Relaxed structures: Fm-3m Pt(110) on Cmcm ScGe2(010)

4 cells of Pt(110) on 3 of ScGe2(010), with [001] along [100]; the film is strained by +1.8% and −1.7% in the plane and +0.3% along its normal. The learned potential PET-MAD placed the film on the substrate, for up to three pairs of terminations. DFT then relaxed up to 6 Å on each side of the interface, with the rest of the substrate held and the rest of the film rigid, and the same atoms of each slab alone.

The interface (Ge24Pt36Sc12), relaxed in r2SCAN+rVV10:
72
Lattice="0 3.8681 0 -11.3323 0 0 0 0 38.4" pbc="T T F"
Ge -8.494 0.009 6.511
Ge -4.716 0.009 6.511
Ge -0.939 0.009 6.511
Ge -10.389 1.933 6.503
Ge -6.612 1.933 6.503
Ge -2.835 1.933 6.503
Sc -8.501 1.933 8.779
Sc -4.723 1.933 8.779
Sc -0.946 1.933 8.779
Ge -10.387 0 9.366
Ge -6.61 0 9.366
Ge -2.832 0 9.366
Ge -8.499 0 11.082
Ge -4.722 0 11.082
Ge -0.944 0 11.082
Sc -10.388 1.934 11.772
Sc -6.611 1.934 11.772
Sc -2.833 1.934 11.772
Ge -10.388 0 13.957
Ge -6.611 0 13.957
Ge -2.833 0 13.957
Ge -8.499 1.934 13.997
Ge -4.722 1.934 13.997
Ge -0.944 1.934 13.997
Sc -8.559 3.867 16.164
Sc -4.663 3.867 16.163
Sc -0.945 3.867 16.256
Ge -6.611 1.933 16.573
Ge -10.455 1.933 16.95
Ge -2.768 1.933 16.95
Ge -8.383 1.932 18.308
Ge -4.84 1.932 18.308
Ge -0.945 1.932 18.826
Sc -10.108 3.866 19.404
Sc -6.612 3.866 19.387
Sc -3.115 3.866 19.404
Pt -8.161 1.931 20.737
Pt -5.062 1.931 20.736
Pt -10.947 1.931 21.008
Pt -2.276 1.931 21.008
Pt -6.612 3.865 22.101
Pt -9.451 3.865 22.263
Pt -3.772 3.865 22.263
Pt -0.946 3.865 22.446
Pt -7.997 1.931 23.597
Pt -5.226 1.931 23.597
Pt -10.821 1.931 23.757
Pt -2.403 1.931 23.757
Pt -6.612 3.865 25.031
Pt -9.4 3.865 25.075
Pt -3.824 3.865 25.075
Pt -0.946 3.865 25.13
Pt -10.862 1.931 26.477
Pt -8.029 1.931 26.477
Pt -5.196 1.931 26.477
Pt -2.363 1.931 26.477
Pt -9.444 3.865 27.84
Pt -6.611 3.865 27.84
Pt -3.778 3.865 27.84
Pt -0.945 3.865 27.84
Pt -10.859 1.933 29.231
Pt -8.026 1.933 29.231
Pt -5.193 1.933 29.231
Pt -2.36 1.933 29.231
Pt -9.44 3.866 30.72
Pt -6.606 3.866 30.72
Pt -3.773 3.866 30.72
Pt -0.94 3.866 30.72
Pt -10.853 1.933 31.915
Pt -8.02 1.933 31.915
Pt -5.187 1.933 31.915
Pt -2.354 1.933 31.915

The strained slab of Fm-3m Pt(110) alone (Pt36), relaxed in r2SCAN+rVV10:
36
Lattice="0 3.8681 0 -11.3323 0 0 0 0 24" pbc="T T F"
Pt -10.857 1.929 6.598
Pt -8.024 1.929 6.598
Pt -5.191 1.929 6.598
Pt -2.358 1.929 6.598
Pt -9.442 3.863 7.779
Pt -6.609 3.863 7.779
Pt -3.776 3.863 7.779
Pt -0.943 3.863 7.779
Pt -10.861 1.929 9.271
Pt -8.028 1.929 9.271
Pt -5.195 1.929 9.271
Pt -2.361 1.929 9.271
Pt -9.445 3.863 10.619
Pt -6.612 3.863 10.619
Pt -3.779 3.863 10.619
Pt -0.946 3.863 10.619
Pt -10.861 1.929 12.009
Pt -8.028 1.929 12.009
Pt -5.195 1.929 12.009
Pt -2.362 1.929 12.009
Pt -9.443 3.863 13.372
Pt -6.61 3.863 13.372
Pt -3.777 3.863 13.372
Pt -0.944 3.863 13.372
Pt -10.859 1.93 14.764
Pt -8.025 1.93 14.764
Pt -5.192 1.93 14.764
Pt -2.359 1.93 14.764
Pt -9.439 3.864 16.253
Pt -6.606 3.864 16.253
Pt -3.773 3.864 16.253
Pt -0.94 3.864 16.253
Pt -10.853 1.93 17.447
Pt -8.02 1.93 17.447
Pt -5.186 1.93 17.447
Pt -2.353 1.93 17.447

The interface (Ge24Pt36Sc12), relaxed in r2SCAN+rVV10:
72
Lattice="0 3.8681 0 -11.3323 0 0 0 0 40.32" pbc="T T F"
Sc -8.505 0.001 7.456
Sc -4.727 0.001 7.456
Sc -0.95 0.001 7.456
Ge -10.393 1.934 7.674
Ge -6.616 1.934 7.674
Ge -2.838 1.934 7.674
Ge -8.501 1.931 9.507
Ge -4.723 1.931 9.507
Ge -0.946 1.931 9.507
Sc -10.39 3.862 10.241
Sc -6.613 3.862 10.241
Sc -2.835 3.862 10.241
Ge -8.499 0 12.433
Ge -4.722 0 12.433
Ge -0.944 0 12.433
Ge -10.388 1.934 12.392
Ge -6.611 1.934 12.392
Ge -2.833 1.934 12.392
Sc -8.499 1.934 14.617
Sc -4.722 1.934 14.617
Sc -0.944 1.934 14.617
Ge -10.388 0 15.308
Ge -6.611 0 15.308
Ge -2.833 0 15.308
Ge -8.499 3.867 16.967
Ge -4.721 3.867 16.967
Ge -0.944 3.867 17.028
Sc -10.366 1.933 17.73
Sc -6.61 1.933 17.662
Sc -2.855 1.933 17.73
Ge -10.208 3.867 19.741
Ge -6.61 3.867 19.675
Ge -3.013 3.867 19.74
Ge -8.44 1.932 19.968
Ge -4.78 1.931 19.968
Ge -0.944 1.93 20.833
Pt -8.196 3.865 21.584
Pt -5.025 3.865 21.584
Pt -10.94 3.863 21.996
Pt -2.281 3.863 21.995
Pt -6.61 1.93 23.05
Pt -9.378 1.93 23.247
Pt -3.842 1.93 23.247
Pt -0.944 1.929 23.475
Pt -7.976 3.864 24.575
Pt -5.244 3.864 24.575
Pt -10.804 3.863 24.731
Pt -2.417 3.863 24.731
Pt -9.399 1.929 26.044
Pt -6.611 1.929 25.997
Pt -3.823 1.929 26.044
Pt -0.945 1.929 26.117
Pt -10.86 3.863 27.455
Pt -8.027 3.863 27.455
Pt -5.194 3.863 27.455
Pt -2.361 3.863 27.455
Pt -9.442 1.93 28.818
Pt -6.609 1.93 28.818
Pt -3.776 1.93 28.818
Pt -0.943 1.93 28.818
Pt -10.857 3.865 30.21
Pt -8.024 3.865 30.21
Pt -5.191 3.865 30.21
Pt -2.358 3.865 30.21
Pt -9.438 1.93 31.699
Pt -6.605 1.93 31.699
Pt -3.772 1.93 31.699
Pt -0.939 1.93 31.699
Pt -10.852 3.865 32.893
Pt -8.018 3.865 32.893
Pt -5.186 3.865 32.893
Pt -2.352 3.865 32.893
